Relaxed crystal structures

Li8TaO6 (P-1), relaxed in r2SCAN:
{"group": "P-1", "cell": {"a": 5.33, "b": 5.446, "c": 5.932, "alpha": 91.01, "beta": 116.07, "gamma": 118.96}, "sites": [["Li", "2i", 0.1293, 0.2355, 0.636], ["Li", "2i", 0.2625, 0.4973, 0.3674], ["Li", "2i", 0.3009, 0.6301, 0.9745], ["Li", "2i", 0.4126, 0.8986, 0.6481], ["Ta", "1a", 0, 0, 0], ["O", "2i", 0.1291, 0.9052, 0.7542], ["O", "2i", 0.1541, 0.7629, 0.2442], ["O", "2i", 0.4783, 0.3917, 0.2388]]}

K4MnO4 (P-1), relaxed in r2SCAN:
{"group": "P-1", "cell": {"a": 6.234, "b": 6.416, "c": 9.376, "alpha": 78.3, "beta": 71.46, "gamma": 67.13}, "sites": [["K", "2i", 0.0092, 0.2796, 0.4383], ["K", "2i", 0.0842, 0.7555, 0.1555], ["K", "2i", 0.2681, 0.2472, 0.0353], ["K", "2i", 0.4663, 0.2211, 0.6239], ["Mn", "2i", 0.3431, 0.7332, 0.7514], ["O", "2i", 0.1757, 0.5445, 0.8069], ["O", "2i", 0.2004, 0.9594, 0.6303], ["O", "2i", 0.3281, 0.9031, 0.8881], ["O", "2i", 0.3684, 0.4549, 0.343]]}

Sr3Mg2O5 (Immm), relaxed in r2SCAN:
{"group": "Immm", "cell": {"a": 3.447, "b": 3.995, "c": 21.215}, "sites": [["Sr", "2a", 0, 0, 0], ["Sr", "4i", 0, 0, 0.1899], ["Mg", "4i", 0, 0, 0.4039], ["O", "2c", 0.5, 0.5, 0], ["O", "4i", 0, 0, 0.3079], ["O", "4j", 0.5, 0, 0.0961]]}

Ca2VO3 (Immm), relaxed in r2SCAN:
{"group": "Immm", "cell": {"a": 3.281, "b": 3.727, "c": 12.564}, "sites": [["Ca", "4i", 0, 0, 0.3461], ["V", "2a", 0, 0, 0], ["O", "4i", 0, 0, 0.1626], ["O", "2d", 0, 0.5, 0]]}
